Relaxed structures from a DFT study of CH2C(O)CHC(C)O adsorbed on Ru(0001)

They can include metastable forms and reference structures, such as a clean host or a free molecule. Learned potentials proposed many of the starting structures, and made any amorphous part.

A slab (C5H3O2Ru64), relaxed in rev-vdW-DF2 with the first 32 atoms held:
74
Lattice="10.8425 0 0 -5.4212 9.3898 0 0 0 22.5" pbc="T T F"
Ru 0 1.565 6
Ru 2.711 1.565 6
Ru 5.421 1.565 6
Ru 8.132 1.565 6
Ru -1.355 3.912 6
Ru 1.355 3.912 6
Ru 4.066 3.912 6
Ru 6.777 3.912 6
Ru -2.711 6.26 6
Ru 0 6.26 6
Ru 2.711 6.26 6
Ru 5.421 6.26 6
Ru -4.066 8.607 6
Ru -1.355 8.607 6
Ru 1.355 8.607 6
Ru 4.066 8.607 6
Ru 1.355 0.783 8.138
Ru 4.066 0.783 8.138
Ru 6.777 0.783 8.138
Ru 9.487 0.783 8.138
Ru 0 3.13 8.138
Ru 2.711 3.13 8.138
Ru 5.421 3.13 8.138
Ru 8.132 3.13 8.138
Ru -1.355 5.477 8.138
Ru 1.355 5.477 8.138
Ru 4.066 5.477 8.138
Ru 6.777 5.477 8.138
Ru -2.711 7.825 8.138
Ru 0 7.825 8.138
Ru 2.711 7.825 8.138
Ru 5.421 7.825 8.138
Ru -0.003 1.565 10.243
Ru 2.717 1.571 10.279
Ru 5.428 1.564 10.271
Ru 8.151 1.552 10.288
Ru -1.365 3.904 10.263
Ru 1.374 3.911 10.274
Ru 4.065 3.906 10.275
Ru 6.766 3.916 10.279
Ru 5.419 6.242 10.271
Ru -2.711 6.257 10.259
Ru 0.01 6.256 10.268
Ru 2.723 6.259 10.268
Ru -4.065 8.587 10.259
Ru -1.357 8.605 10.256
Ru 1.364 8.604 10.27
Ru 4.077 8.621 10.285
Ru 6.825 0.782 12.328
Ru 5.429 3.141 12.328
Ru 8.084 3.145 12.329
Ru -0.028 3.287 12.346
Ru -1.359 5.445 12.311
Ru 1.354 5.494 12.33
Ru 4.06 5.479 12.333
Ru 6.767 5.462 12.323
Ru -2.681 7.785 12.342
Ru 0.035 7.816 12.313
Ru 5.393 7.758 12.323
Ru 2.738 7.852 12.342
Ru 1.387 0.718 12.374
Ru 4.128 0.781 12.36
Ru 2.687 3.132 12.42
Ru 9.455 0.772 12.451
C -0.01 1.749 13.584
C 1.259 1.672 14.331
O 2.075 2.713 14.412
O -2.287 7.878 14.383
C 1.67 0.309 14.542
C -2.38 9.193 14.499
C 4.219 0.618 14.56
H 5.12 0.073 14.863
H -4.503 8.968 14.854
H 4.105 1.612 14.998

A slab (C5H3O2Ru64), relaxed in rev-vdW-DF2 with the first 32 atoms held:
74
Lattice="10.8425 0 0 -5.4212 9.3898 0 0 0 22.5" pbc="T T F"
Ru 0 1.565 6
Ru 2.711 1.565 6
Ru 5.421 1.565 6
Ru 8.132 1.565 6
Ru -1.355 3.912 6
Ru 1.355 3.912 6
Ru 4.066 3.912 6
Ru 6.777 3.912 6
Ru -2.711 6.26 6
Ru 0 6.26 6
Ru 2.711 6.26 6
Ru 5.421 6.26 6
Ru -4.066 8.607 6
Ru -1.355 8.607 6
Ru 1.355 8.607 6
Ru 4.066 8.607 6
Ru 1.355 0.783 8.138
Ru 4.066 0.783 8.138
Ru 6.777 0.783 8.138
Ru 9.487 0.783 8.138
Ru 0 3.13 8.138
Ru 2.711 3.13 8.138
Ru 5.421 3.13 8.138
Ru 8.132 3.13 8.138
Ru -1.355 5.477 8.138
Ru 1.355 5.477 8.138
Ru 4.066 5.477 8.138
Ru 6.777 5.477 8.138
Ru -2.711 7.825 8.138
Ru 0 7.825 8.138
Ru 2.711 7.825 8.138
Ru 5.421 7.825 8.138
Ru 0.009 6.253 10.248
Ru 0.003 1.552 10.278
Ru 2.727 1.556 10.27
Ru 5.428 1.563 10.259
Ru 8.137 1.559 10.27
Ru -1.346 3.911 10.273
Ru 1.358 3.914 10.286
Ru 4.073 3.91 10.262
Ru 6.781 3.912 10.278
Ru -2.705 6.258 10.272
Ru 2.712 6.261 10.266
Ru 5.428 6.256 10.265
Ru -4.068 8.603 10.262
Ru -1.345 8.592 10.274
Ru 1.359 8.597 10.271
Ru 4.083 8.604 10.275
Ru 1.332 0.803 12.316
Ru 6.81 0.796 12.32
Ru 9.475 0.777 12.328
Ru 0.004 3.088 12.33
Ru 5.436 3.146 12.322
Ru 8.138 3.133 12.334
Ru 2.694 3.152 12.328
Ru 4.045 5.478 12.336
Ru 6.783 5.455 12.333
Ru 2.76 7.849 12.327
Ru 5.4 7.809 12.324
Ru 4.058 0.815 12.366
Ru -1.445 5.406 12.385
Ru 1.442 5.424 12.393
Ru -2.737 7.833 12.36
Ru 0.031 7.895 12.433
C -0.012 6.111 13.555
O -2.524 7.97 14.383
C 3.771 0.803 14.533
C -1.465 8.757 14.487
C -0.131 8.186 14.625
H 2.764 1.109 14.838
C 0.04 6.714 14.914
H 4.566 1.38 15.016
H 0.604 8.838 15.112
O 0.32 6.202 15.976

A slab (C5H3O2Ru64), relaxed in rev-vdW-DF2 with the first 32 atoms held:
74
Lattice="10.8425 0 0 -5.4212 9.3898 0 0 0 22.5" pbc="T T F"
Ru 0 1.565 6
Ru 2.711 1.565 6
Ru 5.421 1.565 6
Ru 8.132 1.565 6
Ru -1.355 3.912 6
Ru 1.355 3.912 6
Ru 4.066 3.912 6
Ru 6.777 3.912 6
Ru -2.711 6.26 6
Ru 0 6.26 6
Ru 2.711 6.26 6
Ru 5.421 6.26 6
Ru -4.066 8.607 6
Ru -1.355 8.607 6
Ru 1.355 8.607 6
Ru 4.066 8.607 6
Ru 1.355 0.783 8.138
Ru 4.066 0.783 8.138
Ru 6.777 0.783 8.138
Ru 9.487 0.783 8.138
Ru 0 3.13 8.138
Ru 2.711 3.13 8.138
Ru 5.421 3.13 8.138
Ru 8.132 3.13 8.138
Ru -1.355 5.477 8.138
Ru 1.355 5.477 8.138
Ru 4.066 5.477 8.138
Ru 6.777 5.477 8.138
Ru -2.711 7.825 8.138
Ru 0 7.825 8.138
Ru 2.711 7.825 8.138
Ru 5.421 7.825 8.138
Ru 4.081 3.915 10.234
Ru 0.001 1.562 10.267
Ru 2.719 1.552 10.27
Ru 5.413 1.56 10.278
Ru 8.135 1.561 10.262
Ru -1.348 3.909 10.255
Ru 1.349 3.922 10.259
Ru 6.78 3.927 10.28
Ru -2.695 6.272 10.285
Ru 0.005 6.266 10.267
Ru 2.723 6.251 10.28
Ru 5.422 6.252 10.272
Ru -4.059 8.604 10.274
Ru -1.344 8.61 10.284
Ru 1.361 8.598 10.264
Ru 4.07 8.603 10.276
Ru 1.33 0.729 12.32
Ru 6.793 0.779 12.33
Ru 9.477 0.75 12.322
Ru -0.052 3.141 12.347
Ru 8.112 3.146 12.313
Ru -1.381 5.489 12.32
Ru 6.826 5.514 12.334
Ru -2.704 7.841 12.332
Ru 0.015 7.845 12.327
Ru 2.741 7.818 12.337
Ru 5.409 7.804 12.334
Ru 4.084 0.791 12.427
Ru 2.621 3.064 12.361
Ru 5.564 3.084 12.368
Ru 1.347 5.514 12.384
Ru 4.075 5.536 12.413
C 4.172 3.904 13.55
C 3.569 2.819 14.313
O 4.24 1.66 14.394
O -0.089 3.436 14.405
C 2.15 2.799 14.521
C 1.151 3.877 14.487
C 1.399 5.293 14.578
H 1.734 1.835 14.843
H 2.372 5.593 14.978
H 0.551 5.854 14.983

A slab (C5H3O2Ru64), relaxed in rev-vdW-DF2 with the first 32 atoms held:
74
Lattice="10.8425 0 0 -5.4212 9.3898 0 0 0 22.5" pbc="T T F"
Ru 0 1.565 6
Ru 2.711 1.565 6
Ru 5.421 1.565 6
Ru 8.132 1.565 6
Ru -1.355 3.912 6
Ru 1.355 3.912 6
Ru 4.066 3.912 6
Ru 6.777 3.912 6
Ru -2.711 6.26 6
Ru 0 6.26 6
Ru 2.711 6.26 6
Ru 5.421 6.26 6
Ru -4.066 8.607 6
Ru -1.355 8.607 6
Ru 1.355 8.607 6
Ru 4.066 8.607 6
Ru 1.355 0.783 8.138
Ru 4.066 0.783 8.138
Ru 6.777 0.783 8.138
Ru 9.487 0.783 8.138
Ru 0 3.13 8.138
Ru 2.711 3.13 8.138
Ru 5.421 3.13 8.138
Ru 8.132 3.13 8.138
Ru -1.355 5.477 8.138
Ru 1.355 5.477 8.138
Ru 4.066 5.477 8.138
Ru 6.777 5.477 8.138
Ru -2.711 7.825 8.138
Ru 0 7.825 8.138
Ru 2.711 7.825 8.138
Ru 5.421 7.825 8.138
Ru 6.783 3.903 10.242
Ru 0.004 1.56 10.264
Ru 2.712 1.56 10.267
Ru 5.429 1.553 10.274
Ru 8.134 1.572 10.279
Ru -1.359 3.908 10.273
Ru 1.363 3.91 10.275
Ru 4.077 3.914 10.283
Ru 2.722 6.249 10.264
Ru 5.423 6.25 10.269
Ru -2.692 6.251 10.258
Ru 0.02 6.259 10.269
Ru -4.061 8.611 10.266
Ru -1.353 8.61 10.281
Ru 1.36 8.591 10.281
Ru 4.065 8.609 10.265
Ru 4.059 0.749 12.32
Ru 6.785 0.717 12.329
Ru 1.36 0.814 12.32
Ru 9.458 0.829 12.325
Ru -0.02 3.124 12.334
Ru 2.661 3.128 12.331
Ru -1.271 5.486 12.322
Ru 1.364 5.466 12.328
Ru 0.003 7.824 12.324
Ru 2.696 7.828 12.321
Ru 5.378 7.865 12.334
Ru 5.309 3.031 12.413
Ru 8.178 3.096 12.412
Ru 4.066 5.455 12.398
Ru 6.842 5.617 12.388
Ru -2.67 7.817 12.352
C 6.795 3.954 13.526
C 5.579 4.041 14.362
C -3.609 6.492 14.366
C 5.775 6.551 14.424
O 5.209 7.737 14.397
C 4.924 5.351 14.517
H -3.171 7.513 14.495
O 4.976 2.917 14.588
H -3.076 5.748 14.964
H 4.058 5.407 15.184

A slab (C5H3O2Ru64), relaxed in rev-vdW-DF2 with the first 32 atoms held:
74
Lattice="10.8425 0 0 -5.4212 9.3898 0 0 0 22.5" pbc="T T F"
Ru 0 1.565 6
Ru 2.711 1.565 6
Ru 5.421 1.565 6
Ru 8.132 1.565 6
Ru -1.355 3.912 6
Ru 1.355 3.912 6
Ru 4.066 3.912 6
Ru 6.777 3.912 6
Ru -2.711 6.26 6
Ru 0 6.26 6
Ru 2.711 6.26 6
Ru 5.421 6.26 6
Ru -4.066 8.607 6
Ru -1.355 8.607 6
Ru 1.355 8.607 6
Ru 4.066 8.607 6
Ru 1.355 0.783 8.138
Ru 4.066 0.783 8.138
Ru 6.777 0.783 8.138
Ru 9.487 0.783 8.138
Ru 0 3.13 8.138
Ru 2.711 3.13 8.138
Ru 5.421 3.13 8.138
Ru 8.132 3.13 8.138
Ru -1.355 5.477 8.138
Ru 1.355 5.477 8.138
Ru 4.066 5.477 8.138
Ru 6.777 5.477 8.138
Ru -2.711 7.825 8.138
Ru 0 7.825 8.138
Ru 2.711 7.825 8.138
Ru 5.421 7.825 8.138
Ru 0.024 1.568 10.246
Ru 4.077 8.601 10.244
Ru 2.729 1.565 10.273
Ru 5.415 1.573 10.254
Ru 8.132 1.571 10.254
Ru -1.342 3.914 10.267
Ru 1.36 3.905 10.27
Ru 4.079 3.902 10.271
Ru 6.779 3.909 10.276
Ru -2.708 6.256 10.275
Ru 0.003 6.257 10.273
Ru 2.729 6.253 10.271
Ru 5.423 6.269 10.292
Ru -4.078 8.601 10.289
Ru -1.352 8.604 10.271
Ru 1.36 8.598 10.27
Ru 4.05 0.746 12.324
Ru 6.796 0.74 12.35
Ru 1.409 0.802 12.333
Ru 9.521 0.874 12.315
Ru 0.033 3.117 12.322
Ru 2.701 3.129 12.328
Ru 8.165 3.136 12.346
Ru 4.07 5.433 12.333
Ru -1.339 5.5 12.323
Ru 1.368 5.478 12.326
Ru 6.757 5.529 12.337
Ru -2.746 7.822 12.344
Ru -0.012 7.802 12.329
Ru 5.427 3.096 12.403
Ru 2.617 7.755 12.371
Ru 5.431 7.821 12.462
C 3.912 8.708 13.562
O 8.139 2.897 14.362
C 7.3 0.638 14.46
C 7.098 2.088 14.455
C 5.773 2.7 14.547
C 8.706 0.042 14.732
H 6.524 0.085 15.008
H 4.991 2.05 14.959
H 5.79 3.693 15.013
O 9.227 0.128 15.83
